Relaxed structures from a DFT study of Co on Ir's site at the 1/2⟨110⟩ edge dislocation in Ir (Fm-3m)

They can include metastable forms and reference structures, such as a clean host or a free molecule. Learned potentials proposed many of the starting structures, and made any amorphous part.

The defect in the dipole's cell (CoIr743, net moment 0.9 μB), relaxed in PBEsol with the first 504 atoms held:
744
Lattice="42.242 0 0 0.0701 26.5451 2.3458 0 0 9.383" pbc="T T T"
Ir 19.674 1.133 0.743
Ir 2.668 1.22 0.73
Ir 16.853 1.278 0.72
Ir 5.489 1.352 0.706
Ir 8.315 1.439 0.677
Ir 11.181 1.449 0.669
Ir 14.026 1.4 0.69
Ir 28.224 7.383 0.734
Ir 30.926 7.353 0.733
Ir 33.63 7.372 0.733
Ir 36.332 7.435 0.734
Ir 25.526 7.457 0.736
Ir 39.026 7.532 0.736
Ir 22.84 7.565 0.741
Ir 41.702 7.654 0.747
Ir 25.286 0.861 0.784
Ir 22.484 0.992 0.763
Ir 42.103 1.085 0.75
Ir 20.177 7.7 0.76
Ir 2.107 7.796 0.775
Ir 17.555 7.863 0.803
Ir 4.707 7.96 0.83
Ir 7.276 8.044 0.896
Ir 9.841 8.022 0.949
Ir 12.414 8.031 0.931
Ir 14.977 8.009 0.867
Ir 6.8 3.602 1.431
Ir 9.733 3.622 1.377
Ir 12.665 3.618 1.392
Ir 26.747 3.003 1.547
Ir 23.969 3.109 1.533
Ir 37.836 3.08 1.538
Ir 21.181 3.238 1.515
Ir 40.616 3.198 1.523
Ir 1.162 3.329 1.503
Ir 18.383 3.382 1.49
Ir 3.962 3.468 1.474
Ir 15.565 3.534 1.456
Ir 26.924 9.634 1.507
Ir 24.257 9.728 1.515
Ir 40.283 9.813 1.522
Ir 0.686 9.95 1.541
Ir 21.604 9.854 1.529
Ir 21.813 16.566 1.547
Ir 29.52 2.937 1.554
Ir 32.292 2.931 1.555
Ir 35.063 2.984 1.55
Ir 18.97 10.005 1.554
Ir 3.313 10.1 1.57
Ir 5.931 10.223 1.606
Ir 13.737 10.248 1.623
Ir 16.351 10.158 1.589
Ir 8.541 10.271 1.633
Ir 11.137 10.272 1.638
Ir 19.172 16.71 1.567
Ir 3.149 16.787 1.577
Ir 16.514 16.827 1.579
Ir 5.818 16.881 1.584
Ir 8.494 16.936 1.588
Ir 11.169 16.945 1.59
Ir 13.844 16.908 1.586
Ir 8.284 5.759 2.011
Ir 11.192 5.761 1.983
Ir 14.15 5.728 2.069
Ir 17.116 5.632 2.23
Ir 5.264 5.703 2.182
Ir 30.916 5.138 2.314
Ir 25.435 5.249 2.306
Ir 28.178 5.171 2.312
Ir 33.652 5.159 2.313
Ir 36.393 5.227 2.308
Ir 39.138 5.327 2.3
Ir 22.684 5.359 2.296
Ir 41.892 5.447 2.288
Ir 19.923 5.49 2.277
Ir 2.424 5.579 2.26
Ir 22.99 12.017 2.301
Ir 20.355 12.164 2.323
Ir 1.937 12.261 2.339
Ir 20.597 18.867 2.339
Ir 21.048 25.434 2.341
Ir 1.424 25.523 2.329
Ir 4.221 25.648 2.309
Ir 18.241 25.573 2.321
Ir 7.017 25.749 2.291
Ir 15.44 25.696 2.301
Ir 9.823 25.798 2.282
Ir 12.638 25.779 2.285
Ir 17.726 12.317 2.352
Ir 4.569 12.395 2.368
Ir 15.094 12.433 2.383
Ir 7.204 12.476 2.398
Ir 9.835 12.503 2.415
Ir 12.462 12.49 2.409
Ir 17.926 18.993 2.353
Ir 4.428 19.056 2.357
Ir 7.128 19.131 2.358
Ir 15.235 19.091 2.356
Ir 9.832 19.166 2.358
Ir 12.534 19.152 2.358
Ir 23.864 25.29 2.364
Ir 6.901 1.404 3.036
Ir 12.611 1.437 3.022
Ir 9.741 1.451 3.015
Ir 26.686 0.806 3.139
Ir 23.885 0.924 3.119
Ir 40.702 1.019 3.105
Ir 21.08 1.062 3.099
Ir 1.263 1.153 3.086
Ir 18.266 1.205 3.077
Ir 4.078 1.289 3.065
Ir 15.44 1.345 3.052
Ir 26.874 7.415 3.08
Ir 29.575 7.362 3.079
Ir 32.278 7.357 3.079
Ir 34.981 7.399 3.079
Ir 24.181 7.507 3.083
Ir 37.68 7.48 3.08
Ir 21.505 7.63 3.094
Ir 40.367 7.59 3.086
Ir 0.788 7.722 3.104
Ir 18.86 7.777 3.123
Ir 3.413 7.877 3.145
Ir 21.742 14.33 3.109
Ir 19.109 14.479 3.132
Ir 3.196 14.561 3.144
Ir 16.465 14.604 3.149
Ir 19.435 21.139 3.143
Ir 2.979 21.211 3.135
Ir 5.723 21.307 3.128
Ir 13.938 21.339 3.125
Ir 16.682 21.254 3.132
Ir 8.463 21.368 3.123
Ir 11.2 21.38 3.123
Ir 16.264 7.949 3.179
Ir 5.994 8.019 3.209
Ir 13.695 8.034 3.247
Ir 5.849 14.661 3.157
Ir 8.505 14.715 3.168
Ir 11.159 14.723 3.171
Ir 13.813 14.687 3.163
Ir 22.2 21.005 3.166
Ir 8.557 8.041 3.273
Ir 11.129 8.018 3.297
Ir 8.262 3.624 3.741
Ir 11.193 3.619 3.722
Ir 19.783 3.308 3.849
Ir 2.56 3.398 3.836
Ir 5.374 3.54 3.803
Ir 16.979 3.456 3.82
Ir 14.134 3.597 3.773
Ir 30.906 2.926 3.9
Ir 28.134 2.964 3.897
Ir 33.677 2.951 3.899
Ir 36.449 3.028 3.89
Ir 25.36 3.052 3.886
Ir 39.225 3.137 3.877
Ir 22.576 3.172 3.871
Ir 42.009 3.262 3.859
Ir 25.59 9.676 3.856
Ir 22.928 9.787 3.867
Ir 20.285 9.927 3.886
Ir 41.608 9.879 3.876
Ir 2.001 10.024 3.9
Ir 17.659 10.085 3.916
Ir 4.623 10.17 3.934
Ir 20.495 16.641 3.904
Ir 4.482 16.838 3.927
Ir 17.845 16.773 3.92
Ir 7.156 16.914 3.933
Ir 9.832 16.946 3.935
Ir 12.507 16.933 3.934
Ir 15.18 16.873 3.929
Ir 1.507 23.342 3.911
Ir 20.944 23.258 3.926
Ir 18.154 23.39 3.906
Ir 4.286 23.459 3.897
Ir 7.058 23.548 3.886
Ir 15.374 23.501 3.892
Ir 9.83 23.593 3.882
Ir 12.601 23.575 3.884
Ir 15.043 10.213 3.953
Ir 7.238 10.257 3.968
Ir 9.84 10.274 3.984
Ir 12.435 10.265 3.979
Ir 23.743 23.113 3.952
Ir 9.744 5.763 4.33
Ir 6.777 5.737 4.43
Ir 12.648 5.752 4.35
Ir 15.676 5.691 4.517
Ir 24.061 5.301 4.647
Ir 37.765 5.274 4.65
Ir 21.305 5.423 4.634
Ir 40.514 5.385 4.641
Ir 1.031 5.513 4.623
Ir 3.833 5.646 4.58
Ir 18.526 5.561 4.604
Ir 24.311 11.953 4.638
Ir 5.619 25.703 4.646
Ir 14.04 25.745 4.637
Ir 8.418 25.781 4.63
Ir 11.232 25.798 4.628
Ir 29.547 5.148 4.66
Ir 32.284 5.142 4.66
Ir 26.807 5.205 4.655
Ir 35.022 5.188 4.657
Ir 21.671 12.089 4.657
Ir 0.62 12.187 4.672
Ir 19.04 12.241 4.683
Ir 3.253 12.332 4.699
Ir 5.886 12.443 4.729
Ir 16.41 12.382 4.713
Ir 13.778 12.468 4.744
Ir 21.922 18.794 4.672
Ir 19.265 18.933 4.693
Ir 3.081 19.006 4.701
Ir 16.582 19.046 4.701
Ir 5.777 19.098 4.703
Ir 13.885 19.127 4.703
Ir 8.48 19.154 4.704
Ir 11.183 19.165 4.704
Ir 22.454 25.363 4.698
Ir 19.644 25.504 4.677
Ir 42.266 25.457 4.684
Ir 2.823 25.587 4.665
Ir 16.84 25.638 4.656
Ir 8.52 12.495 4.755
Ir 11.148 12.501 4.761
Ir 19.675 1.132 5.434
Ir 42.103 1.085 5.442
Ir 2.668 1.22 5.422
Ir 16.853 1.279 5.411
Ir 5.489 1.353 5.398
Ir 8.315 1.439 5.369
Ir 11.181 1.449 5.36
Ir 14.027 1.4 5.381
Ir 28.224 7.383 5.425
Ir 30.926 7.353 5.424
Ir 33.63 7.372 5.425
Ir 36.332 7.435 5.425
Ir 25.526 7.457 5.427
Ir 39.026 7.532 5.428
Ir 22.84 7.565 5.433
Ir 41.702 7.653 5.439
Ir 23.057 14.252 5.441
Ir 25.286 0.861 5.475
Ir 22.484 0.992 5.455
Ir 20.177 7.7 5.451
Ir 2.107 7.796 5.467
Ir 17.555 7.863 5.494
Ir 4.706 7.96 5.521
Ir 20.427 14.406 5.467
Ir 1.874 14.498 5.481
Ir 17.789 14.546 5.487
Ir 4.521 14.617 5.497
Ir 7.177 14.694 5.509
Ir 9.832 14.725 5.517
Ir 12.485 14.711 5.514
Ir 15.139 14.652 5.502
Ir 20.814 21.075 5.497
Ir 18.057 21.2 5.483
Ir 4.352 21.263 5.477
Ir 7.094 21.343 5.471
Ir 15.309 21.3 5.474
Ir 9.832 21.38 5.468
Ir 12.568 21.366 5.469
Ir 7.276 8.044 5.588
Ir 9.841 8.022 5.641
Ir 12.414 8.031 5.622
Ir 14.977 8.009 5.559
Ir 15.564 3.534 6.148
Ir 6.8 3.602 6.122
Ir 9.733 3.622 6.068
Ir 12.665 3.618 6.084
Ir 29.52 2.937 6.245
Ir 32.292 2.931 6.246
Ir 26.747 3.003 6.238
Ir 35.063 2.984 6.241
Ir 23.969 3.109 6.225
Ir 37.836 3.08 6.229
Ir 21.181 3.238 6.207
Ir 40.616 3.198 6.214
Ir 1.162 3.329 6.194
Ir 18.384 3.381 6.181
Ir 3.962 3.468 6.166
Ir 26.924 9.634 6.198
Ir 24.257 9.728 6.206
Ir 40.283 9.813 6.213
Ir 0.686 9.95 6.232
Ir 21.604 9.854 6.221
Ir 18.97 10.005 6.245
Ir 21.813 16.566 6.238
Ir 2.897 23.403 6.249
Ir 16.763 23.449 6.244
Ir 5.673 23.508 6.236
Ir 13.988 23.544 6.232
Ir 8.444 23.577 6.229
Ir 11.215 23.592 6.228
Ir 3.313 10.1 6.262
Ir 5.931 10.223 6.298
Ir 13.737 10.248 6.314
Ir 16.351 10.158 6.28
Ir 8.541 10.271 6.324
Ir 11.137 10.272 6.33
Ir 19.172 16.71 6.259
Ir 3.149 16.787 6.269
Ir 16.514 16.827 6.271
Ir 5.818 16.881 6.276
Ir 8.494 16.936 6.28
Ir 11.169 16.945 6.281
Ir 13.844 16.908 6.277
Ir 22.343 23.187 6.283
Ir 19.548 23.326 6.261
Ir 8.284 5.759 6.702
Ir 11.192 5.761 6.675
Ir 14.15 5.728 6.76
Ir 17.116 5.632 6.922
Ir 5.264 5.703 6.873
Ir 30.916 5.138 7.006
Ir 25.435 5.249 6.998
Ir 28.178 5.17 7.004
Ir 33.652 5.159 7.005
Ir 36.393 5.227 7
Ir 39.138 5.327 6.992
Ir 22.684 5.359 6.987
Ir 41.892 5.447 6.98
Ir 19.923 5.49 6.968
Ir 2.424 5.579 6.952
Ir 22.99 12.017 6.993
Ir 20.355 12.164 7.015
Ir 1.936 12.261 7.031
Ir 17.726 12.317 7.043
Ir 20.597 18.867 7.031
Ir 17.926 18.993 7.044
Ir 4.428 19.056 7.048
Ir 7.128 19.131 7.049
Ir 15.235 19.091 7.048
Ir 9.832 19.166 7.05
Ir 12.534 19.152 7.049
Ir 21.048 25.434 7.033
Ir 1.424 25.523 7.02
Ir 4.221 25.648 7.001
Ir 18.241 25.573 7.013
Ir 7.017 25.749 6.983
Ir 15.441 25.696 6.992
Ir 9.823 25.798 6.973
Ir 12.638 25.779 6.977
Ir 4.569 12.395 7.059
Ir 15.094 12.433 7.075
Ir 7.204 12.476 7.089
Ir 9.835 12.503 7.106
Ir 12.462 12.49 7.101
Ir 23.864 25.29 7.055
Ir 15.44 1.345 7.743
Ir 6.901 1.405 7.728
Ir 12.611 1.437 7.714
Ir 9.741 1.451 7.706
Ir 26.686 0.806 7.831
Ir 23.885 0.924 7.811
Ir 40.702 1.019 7.797
Ir 21.08 1.062 7.791
Ir 1.264 1.153 7.778
Ir 18.266 1.205 7.769
Ir 4.078 1.289 7.756
Ir 26.874 7.415 7.772
Ir 29.575 7.362 7.77
Ir 32.278 7.357 7.77
Ir 34.981 7.399 7.771
Ir 24.181 7.507 7.775
Ir 37.68 7.48 7.772
Ir 21.505 7.63 7.786
Ir 40.367 7.59 7.777
Ir 0.788 7.722 7.796
Ir 18.86 7.777 7.815
Ir 3.413 7.877 7.837
Ir 21.742 14.33 7.801
Ir 19.109 14.479 7.824
Ir 3.196 14.561 7.835
Ir 16.465 14.604 7.841
Ir 5.849 14.661 7.849
Ir 19.435 21.139 7.835
Ir 2.979 21.211 7.827
Ir 5.723 21.307 7.819
Ir 13.938 21.339 7.817
Ir 16.682 21.254 7.824
Ir 8.463 21.368 7.815
Ir 11.2 21.38 7.814
Ir 16.264 7.949 7.87
Ir 5.994 8.019 7.9
Ir 13.695 8.034 7.938
Ir 8.505 14.715 7.86
Ir 11.159 14.723 7.863
Ir 13.813 14.687 7.855
Ir 22.2 21.005 7.857
Ir 8.558 8.041 7.964
Ir 11.129 8.018 7.988
Ir 8.262 3.625 8.433
Ir 11.194 3.619 8.413
Ir 19.783 3.308 8.541
Ir 2.56 3.398 8.527
Ir 5.374 3.54 8.494
Ir 16.979 3.456 8.511
Ir 14.134 3.597 8.465
Ir 25.59 9.676 8.547
Ir 30.906 2.926 8.592
Ir 28.134 2.964 8.589
Ir 33.677 2.951 8.591
Ir 36.449 3.028 8.582
Ir 25.359 3.052 8.578
Ir 39.225 3.137 8.568
Ir 22.576 3.172 8.562
Ir 42.009 3.262 8.551
Ir 22.928 9.787 8.558
Ir 20.285 9.927 8.577
Ir 41.608 9.879 8.567
Ir 2.001 10.024 8.591
Ir 17.659 10.085 8.608
Ir 4.623 10.17 8.625
Ir 15.043 10.213 8.644
Ir 20.495 16.641 8.596
Ir 4.482 16.838 8.619
Ir 17.845 16.773 8.612
Ir 7.156 16.914 8.624
Ir 9.832 16.946 8.627
Ir 12.507 16.933 8.625
Ir 15.18 16.873 8.62
Ir 23.743 23.113 8.644
Ir 1.507 23.342 8.603
Ir 20.944 23.258 8.617
Ir 18.154 23.39 8.598
Ir 4.286 23.459 8.588
Ir 7.058 23.548 8.577
Ir 15.374 23.501 8.583
Ir 9.83 23.593 8.574
Ir 12.601 23.575 8.575
Ir 7.238 10.257 8.659
Ir 9.84 10.274 8.675
Ir 12.435 10.265 8.671
Ir 9.744 5.764 9.022
Ir 12.648 5.752 9.041
Ir 6.776 5.737 9.122
Ir 15.676 5.691 9.209
Ir 26.807 5.205 9.347
Ir 35.022 5.188 9.348
Ir 24.061 5.301 9.339
Ir 37.765 5.274 9.342
Ir 21.305 5.423 9.326
Ir 40.515 5.385 9.332
Ir 1.031 5.513 9.315
Ir 3.833 5.646 9.271
Ir 18.526 5.561 9.295
Ir 24.311 11.953 9.33
Ir 21.671 12.089 9.349
Ir 16.84 25.638 9.348
Ir 5.619 25.703 9.337
Ir 14.04 25.745 9.329
Ir 8.418 25.781 9.322
Ir 11.232 25.798 9.319
Ir 29.547 5.148 9.351
Ir 32.284 5.142 9.352
Ir 0.62 12.187 9.363
Ir 19.04 12.241 9.374
Ir 3.253 12.332 9.39
Ir 5.886 12.443 9.421
Ir 16.41 12.382 9.404
Ir 8.52 12.495 9.446
Ir 13.777 12.468 9.436
Ir 21.922 18.794 9.363
Ir 19.265 18.933 9.385
Ir 3.081 19.006 9.393
Ir 16.582 19.046 9.392
Ir 5.777 19.098 9.395
Ir 13.885 19.127 9.395
Ir 8.48 19.154 9.395
Ir 11.183 19.165 9.395
Ir 22.454 25.363 9.389
Ir 19.644 25.504 9.369
Ir 42.266 25.457 9.375
Ir 2.823 25.587 9.356
Ir 11.148 12.501 9.452
Ir 23.057 14.252 10.132
Ir 20.427 14.406 10.159
Ir 1.874 14.498 10.172
Ir 17.789 14.546 10.179
Ir 4.521 14.617 10.188
Ir 7.177 14.694 10.201
Ir 9.832 14.725 10.209
Ir 12.485 14.711 10.206
Ir 15.139 14.652 10.194
Ir 20.814 21.075 10.189
Ir 18.057 21.2 10.175
Ir 4.352 21.263 10.168
Ir 7.094 21.343 10.162
Ir 15.309 21.3 10.166
Ir 9.832 21.38 10.16
Ir 12.568 21.366 10.161
Ir 2.897 23.403 10.941
Ir 16.763 23.449 10.936
Ir 5.673 23.508 10.928
Ir 13.988 23.544 10.924
Ir 8.444 23.577 10.92
Ir 11.215 23.592 10.92
Ir 22.343 23.187 10.975
Ir 19.548 23.326 10.952
Ir 30.898 0.716 0.808
Ir 33.709 0.748 0.804
Ir 28.089 0.759 0.801
Ir 36.505 0.833 0.787
Ir 39.302 0.954 0.769
Ir 29.598 9.582 1.502
Ir 32.273 9.576 1.501
Ir 34.949 9.615 1.505
Ir 37.622 9.699 1.511
Ir 27.058 16.297 1.478
Ir 29.667 16.26 1.454
Ir 32.266 16.264 1.458
Ir 34.843 16.275 1.484
Ir 24.44 16.411 1.514
Ir 37.459 16.385 1.515
Ir 40.088 16.526 1.545
Ir 0.488 16.666 1.566
Ir 31.014 18.507 2.133
Co 33.52 18.418 2.182
Ir 25.838 18.549 2.246
Ir 28.415 18.488 2.171
Ir 36.02 18.526 2.249
Ir 28.289 11.825 2.272
Ir 30.943 11.795 2.265
Ir 33.597 11.812 2.27
Ir 25.636 11.899 2.285
Ir 36.253 11.873 2.283
Ir 38.903 11.981 2.297
Ir 41.544 12.116 2.316
Ir 23.24 18.715 2.305
Ir 38.647 18.678 2.308
Ir 41.296 18.824 2.34
Ir 40.863 25.39 2.347
Ir 1.733 18.95 2.353
Ir 29.528 25.069 2.415
Ir 32.403 25.068 2.417
Ir 35.227 25.129 2.393
Ir 26.693 25.152 2.388
Ir 38.051 25.253 2.367
Ir 29.638 14.029 3.024
Ir 32.263 14.02 3.023
Ir 27.006 14.076 3.048
Ir 34.893 14.054 3.045
Ir 35.108 0.784 3.142
Ir 37.902 0.89 3.123
Ir 37.527 14.147 3.075
Ir 24.373 14.181 3.08
Ir 40.159 14.287 3.104
Ir 0.553 14.431 3.126
Ir 0.225 21.093 3.146
Ir 29.495 0.727 3.151
Ir 32.305 0.723 3.154
Ir 36.881 20.829 3.228
Ir 25.016 20.865 3.219
Ir 39.697 20.964 3.168
Ir 33.898 20.694 3.352
Ir 28.015 20.78 3.389
Ir 30.961 20.755 3.451
Ir 28.261 9.602 3.85
Ir 30.935 9.573 3.847
Ir 33.611 9.59 3.849
Ir 25.749 16.343 3.841
Ir 28.364 16.268 3.808
Ir 30.966 16.256 3.794
Ir 33.553 16.26 3.8
Ir 36.158 16.315 3.836
Ir 36.286 9.652 3.853
Ir 38.954 9.752 3.861
Ir 23.129 16.489 3.877
Ir 38.776 16.45 3.875
Ir 41.408 16.596 3.902
Ir 1.816 16.729 3.918
Ir 40.962 23.213 3.929
Ir 29.482 22.894 4.049
Ir 32.453 22.878 4.043
Ir 35.321 22.923 3.993
Ir 26.571 22.96 3.985
Ir 38.162 23.074 3.956
Ir 32.27 18.511 4.445
Ir 29.688 18.496 4.493
Ir 29.616 11.804 4.612
Ir 32.269 11.796 4.611
Ir 34.925 11.834 4.622
Ir 26.962 11.856 4.623
Ir 37.579 11.921 4.635
Ir 27.118 18.498 4.556
Ir 34.809 18.456 4.567
Ir 24.541 18.627 4.623
Ir 37.371 18.59 4.628
Ir 40.224 12.046 4.652
Ir 39.982 18.752 4.674
Ir 0.397 18.889 4.694
Ir 25.279 25.217 4.72
Ir 36.637 25.182 4.721
Ir 39.459 25.322 4.702
Ir 28.105 25.102 4.751
Ir 30.967 25.056 4.761
Ir 33.817 25.088 4.754
Ir 28.322 14.044 5.38
Ir 30.95 14.019 5.365
Ir 33.577 14.028 5.378
Ir 25.688 14.119 5.41
Ir 36.21 14.091 5.406
Ir 38.843 14.214 5.437
Ir 30.898 0.718 5.5
Ir 33.708 0.746 5.495
Ir 28.089 0.759 5.492
Ir 36.506 0.834 5.479
Ir 39.302 0.954 5.46
Ir 41.477 14.359 5.461
Ir 23.602 20.934 5.53
Ir 38.298 20.896 5.533
Ir 41.089 21.03 5.5
Ir 1.603 21.155 5.486
Ir 26.481 20.813 5.638
Ir 35.379 20.785 5.657
Ir 32.426 20.747 5.783
Ir 29.499 20.764 5.781
Ir 32.253 16.247 6.144
Ir 29.661 16.254 6.145
Ir 29.598 9.582 6.194
Ir 32.273 9.576 6.193
Ir 34.949 9.615 6.197
Ir 37.622 9.699 6.203
Ir 27.055 16.294 6.169
Ir 34.854 16.268 6.17
Ir 24.438 16.409 6.205
Ir 37.468 16.374 6.205
Ir 40.092 16.524 6.237
Ir 0.49 16.665 6.257
Ir 25.15 23.037 6.313
Ir 36.754 23 6.314
Ir 39.565 23.145 6.287
Ir 0.115 23.28 6.266
Ir 28.009 22.908 6.365
Ir 30.968 22.89 6.397
Ir 33.89 22.897 6.374
Ir 30.97 18.505 6.817
Ir 25.829 18.547 6.938
Ir 28.397 18.487 6.864
Ir 33.528 18.463 6.871
Ir 36.08 18.516 6.944
Ir 28.289 11.824 6.963
Ir 30.942 11.795 6.956
Ir 33.597 11.813 6.96
Ir 25.636 11.899 6.977
Ir 36.253 11.873 6.974
Ir 38.903 11.981 6.989
Ir 41.543 12.116 7.007
Ir 23.238 18.715 6.997
Ir 38.671 18.675 7.001
Ir 41.307 18.823 7.031
Ir 1.736 18.95 7.045
Ir 40.863 25.39 7.038
Ir 29.529 25.07 7.105
Ir 32.395 25.067 7.11
Ir 35.23 25.131 7.084
Ir 26.691 25.154 7.08
Ir 38.049 25.252 7.057
Ir 29.636 14.027 7.716
Ir 32.261 14.018 7.715
Ir 27.005 14.075 7.74
Ir 34.894 14.052 7.739
Ir 29.491 0.73 7.844
Ir 32.305 0.725 7.845
Ir 35.108 0.785 7.834
Ir 37.904 0.892 7.815
Ir 37.527 14.148 7.768
Ir 24.372 14.18 7.771
Ir 40.159 14.288 7.796
Ir 0.553 14.431 7.818
Ir 0.225 21.094 7.838
Ir 36.882 20.833 7.918
Ir 25.012 20.865 7.908
Ir 39.7 20.965 7.861
Ir 28.028 20.78 8.091
Ir 30.955 20.754 8.138
Ir 33.874 20.758 8.094
Ir 28.261 9.603 8.542
Ir 30.935 9.574 8.538
Ir 33.611 9.591 8.54
Ir 36.286 9.653 8.545
Ir 30.957 16.248 8.491
Ir 25.747 16.343 8.533
Ir 28.361 16.268 8.5
Ir 33.551 16.251 8.503
Ir 36.158 16.316 8.537
Ir 38.954 9.753 8.553
Ir 23.128 16.488 8.569
Ir 38.775 16.451 8.57
Ir 41.408 16.597 8.594
Ir 1.816 16.729 8.61
Ir 38.162 23.076 8.647
Ir 40.962 23.214 8.621
Ir 29.497 22.898 8.742
Ir 32.415 22.89 8.746
Ir 35.338 22.933 8.684
Ir 26.569 22.959 8.677
Ir 27.115 18.499 9.248
Ir 29.681 18.502 9.181
Ir 32.251 18.484 9.188
Ir 29.618 11.808 9.306
Ir 32.269 11.797 9.303
Ir 34.925 11.834 9.314
Ir 26.963 11.857 9.315
Ir 37.577 11.927 9.328
Ir 40.224 12.048 9.343
Ir 34.784 18.469 9.287
Ir 24.54 18.628 9.315
Ir 37.361 18.595 9.32
Ir 39.979 18.752 9.364
Ir 0.395 18.889 9.386
Ir 28.107 25.101 9.44
Ir 33.818 25.087 9.444
Ir 25.279 25.217 9.411
Ir 36.64 25.187 9.416
Ir 39.459 25.322 9.394
Ir 30.963 25.067 9.459
Ir 28.323 14.047 10.072
Ir 30.951 14.023 10.06
Ir 33.577 14.03 10.071
Ir 25.689 14.121 10.102
Ir 36.209 14.095 10.099
Ir 38.841 14.218 10.129
Ir 41.476 14.36 10.153
Ir 23.602 20.935 10.223
Ir 38.295 20.898 10.226
Ir 41.088 21.03 10.192
Ir 1.602 21.155 10.178
Ir 26.473 20.813 10.326
Ir 35.388 20.786 10.346
Ir 32.417 20.732 10.489
Ir 29.522 20.763 10.48
Ir 25.15 23.038 11.005
Ir 36.753 23.003 11.011
Ir 39.563 23.145 10.978
Ir 0.115 23.28 10.957
Ir 28.011 22.904 11.052
Ir 30.969 22.896 11.1
Ir 33.89 22.886 11.061
